Relaxed surfaces of K2Sr2Si2O7 (P-31m)

Miller indices refer to the conventional cell with roughly a = 5.6 Å, c = 7.0 Å. A slab's termination, or an adsorbate's site, needn't be the most stable one. Unless it was free, the lattice is the bulk crystal's, which may come from another functional.

A (10-11) slab (6 K, 21 O, 6 Si and 6 Sr atoms), relaxed in r2SCAN:
39
Lattice="5.5993 0 0 2.7996 8.6107 0 0 0 28.1786" pbc="T T F"
K 6.415 3.303 8.109
O 4.477 1.755 8.496
O 1.859 0.936 8.744
Si 3.178 1.57 9.424
Sr 2.804 8.286 9.387
O 2.121 5.694 9.977
O 2.694 3.046 10.084
O 3.682 0.565 10.622
Si 2.797 4.525 10.913
Sr 5.699 6.894 10.969
O 4.362 4.811 11.279
K 5.623 2.413 11.387
O 3.592 8.071 11.756
O 1.931 4.209 12.276
K 2.716 1.38 12.857
O 6.906 7.153 13.033
Si 2.856 7.654 13.152
Sr 5.601 5.057 13.531
O 3.74 6.585 14.019
O 5.599 0.418 14.089
O 4.658 2.863 14.16
Sr 2.798 4.39 14.648
Si 5.543 1.793 15.027
O 1.493 2.295 15.146
K 5.683 8.067 15.322
O 6.468 5.238 15.902
O 4.807 1.376 16.422
K 2.776 7.035 16.791
O 4.037 4.636 16.9
Sr 2.7 2.553 17.21
Si 5.602 4.923 17.266
O 1.917 0.271 17.557
O 5.705 6.401 18.094
O 6.278 3.753 18.201
Sr 5.595 1.161 18.791
Si 5.221 7.877 18.754
O 6.54 8.511 19.434
O 3.922 7.692 19.683
K 7.583 6.145 20.069

A (10-10) slab (6 K, 21 O, 6 Si and 6 Sr atoms), relaxed in r2SCAN:
39
Lattice="5.5993 0 0 0 7.1155 0 0 0 28.491" pbc="T T F"
Sr 0 3.558 7.81
K 0 0 8.02
O 1.789 1.981 8.111
O 3.81 5.135 8.111
O 4.304 2.119 9.272
O 1.295 4.997 9.272
Si 2.725 1.655 9.394
Si 2.874 5.461 9.394
O 2.8 0 9.585
O 2.021 2.126 10.798
O 3.578 4.99 10.798
Sr 0 3.558 10.998
K 0 0 11.113
K 2.8 0 12.61
Sr 2.8 3.558 12.644
O 4.825 2.087 12.875
O 0.774 5.028 12.875
O 0 0 14.246
Si 0.008 1.663 14.246
O 1.584 2.072 14.246
O 4.015 5.044 14.246
Si 5.591 5.452 14.246
O 4.825 2.087 15.616
O 0.774 5.028 15.616
Sr 2.8 3.558 15.847
K 2.8 0 15.881
K 0 0 17.378
Sr 0 3.558 17.493
O 2.021 2.126 17.693
O 3.578 4.99 17.693
O 2.8 0 18.906
Si 2.725 1.655 19.097
Si 2.874 5.461 19.097
O 4.304 2.119 19.219
O 1.295 4.997 19.219
O 1.789 1.981 20.38
O 3.81 5.135 20.38
K 0 0 20.471
Sr 0 3.558 20.681

A (20-21) slab (10 K, 35 O, 10 Si and 10 Sr atoms), relaxed in r2SCAN:
65
Lattice="5.5993 0 0 2.7996 15.0344 0 0 0 28.6696" pbc="T T F"
K 5.693 4.979 8.067
O 4.042 2.947 8.394
O 1.785 7.219 9.089
O 1.44 3.192 9.343
Sr 5.65 8.899 9.308
Si 3.019 3.453 9.524
O 3.257 5.084 9.802
Sr 5.445 1.6 9.962
Si 2.782 6.643 10.229
O 3.948 10.504 10.182
O 4.253 7.352 10.424
K 5.797 12.353 10.633
O 3.56 2.724 10.9
O 7.025 9.767 11.126
K 5.582 4.718 11.364
Si 2.928 10.372 11.43
O 7.603 14.416 11.357
O 2.006 6.569 11.683
Sr 2.777 0.794 11.993
O 2.534 11.9 12.023
O 0.679 2.033 12.356
Sr 5.646 8.037 12.385
Si 2.74 13.491 12.502
O 4.348 13.764 12.646
O 3.652 9.61 12.701
K 2.769 4.197 12.888
K 5.621 11.373 13.639
O 4.759 6.046 13.738
Si 5.58 2.016 13.823
Sr 2.841 7.584 13.8
O 4.008 1.583 13.853
O 7.575 13.519 13.962
O 5.599 3.607 14.335
O 6.423 8.729 14.707
Si 5.619 5.199 14.846
O 1.591 5.631 14.817
O 0.84 1.169 14.932
Sr 5.558 14.665 14.869
K 2.778 10.876 15.031
K 2.83 3.017 15.782
O 4.051 8.485 16.024
O 4.747 12.639 15.969
Si 5.659 8.757 16.168
O 4.92 5.182 16.314
Sr 2.753 14.212 16.285
O 5.865 10.349 16.647
Sr 2.822 6.42 16.677
O 3.593 0.645 16.986
Si 5.47 11.877 17.24
K 5.617 2.496 17.305
O 6.396 7.832 17.313
O 6.973 12.482 17.543
O 2.039 4.491 17.77
K 2.602 9.896 18.036
O 4.146 14.897 18.246
Si 2.818 0.571 18.441
O 4.451 11.744 18.488
Sr 5.754 5.615 18.708
O 2.342 2.13 18.867
Si 2.581 3.761 19.146
O 4.16 4.022 19.327
Sr 2.749 13.35 19.362
O 6.614 15.03 19.581
O 1.557 4.268 20.276
K 5.505 2.236 20.603

A (10-12) slab (16 K, 56 O, 16 Si and 16 Sr atoms), relaxed in r2SCAN with the first 46 atoms held:
104
Lattice="11.1986 0 0 0 12.0285 0 0 0 27.034" pbc="T T F"
O 2.011 10.453 11.521
O 7.611 10.453 11.521
Sr 2.8 0.801 11.605
Sr 8.399 0.801 11.605
K 0 6.816 11.605
K 5.599 6.816 11.605
O 4.022 2.976 11.837
O 9.622 2.976 11.837
Si 2.8 9.102 11.988
Si 8.399 9.102 11.988
Si 0 3.226 12.177
Si 5.599 3.226 12.177
O 4.376 9.352 12.329
O 9.976 9.352 12.329
O 0.788 1.875 12.644
O 6.388 1.875 12.644
K 2.8 5.512 12.561
K 8.399 5.512 12.561
Sr 0 11.527 12.561
Sr 5.599 11.527 12.561
O 2.011 8.251 13.137
O 7.611 8.251 13.137
O 0 4.209 13.517
O 5.599 4.209 13.517
O 3.588 0.167 13.897
O 9.187 0.167 13.897
O 4.811 6.543 14.39
O 10.41 6.543 14.39
K 2.8 2.906 14.473
K 8.399 2.906 14.473
Sr 0 8.92 14.473
Sr 5.599 8.92 14.473
O 1.223 11.095 14.705
O 6.822 11.095 14.705
Si 0 5.192 14.857
Si 5.599 5.192 14.857
Si 2.8 11.345 15.046
Si 8.399 11.345 15.046
O 1.577 5.442 15.197
O 7.176 5.442 15.197
K 0 1.603 15.429
K 5.599 1.603 15.429
Sr 2.8 7.617 15.429
Sr 8.399 7.617 15.429
O 3.588 9.994 15.513
O 9.187 9.994 15.513
Sr 10.572 6.737 7.609
K 2.585 11.074 7.942
O 0.086 11.71 7.918
O 8.977 8.312 8.214
O 3.168 8.456 8.213
K 8.783 11.151 8.301
O 11.02 2.422 8.456
O 4.8 2.642 8.638
Sr 5.544 5.01 8.909
Si 0.191 0.893 8.987
O 8.926 5.839 9.099
O 1.002 7.105 9.08
O 6.597 7.163 9.113
O 3.355 5.842 9.225
Si 2.626 7.334 9.215
O 7.272 1.619 9.316
Sr 2.145 3.447 9.308
Si 8.189 7.331 9.26
Si 5.685 1.602 9.433
O 1.753 1.05 9.504
Sr 9.187 3.394 9.542
K 5.229 9.404 9.565
K 0.087 9.647 9.717
O 5.029 0.352 10.163
O 10.375 0.448 10.244
O 2.882 7.926 10.774
O 8.502 7.906 10.783
O 0.699 4.113 11.023
O 6.363 4.069 10.994
O 4.9 4.305 16.011
O 10.435 4.35 16.04
O 2.717 0.493 16.26
O 8.296 0.513 16.251
O 6.423 7.971 16.79
O 0.57 8.066 16.871
K 5.512 10.8 17.317
Sr 7.611 5.024 17.491
O 3.847 7.368 17.53
K 0.37 11.042 17.469
Si 11.113 6.817 17.601
Sr 3.454 4.972 17.726
O 9.526 6.799 17.718
Si 2.973 1.084 17.819
Si 8.608 1.087 17.774
O 2.244 2.576 17.809
O 10.201 1.256 17.921
O 7.872 2.58 17.935
O 4.597 1.313 17.954
Si 5.408 7.525 18.047
Sr 0.055 3.408 18.125
O 0.8 5.776 18.396
O 5.777 5.997 18.578
K 8.015 9.295 18.733
O 7.821 0.107 18.82
O 2.431 11.991 18.821
O 5.514 8.737 19.116
K 3.014 9.373 19.092
Sr 6.225 1.682 19.425
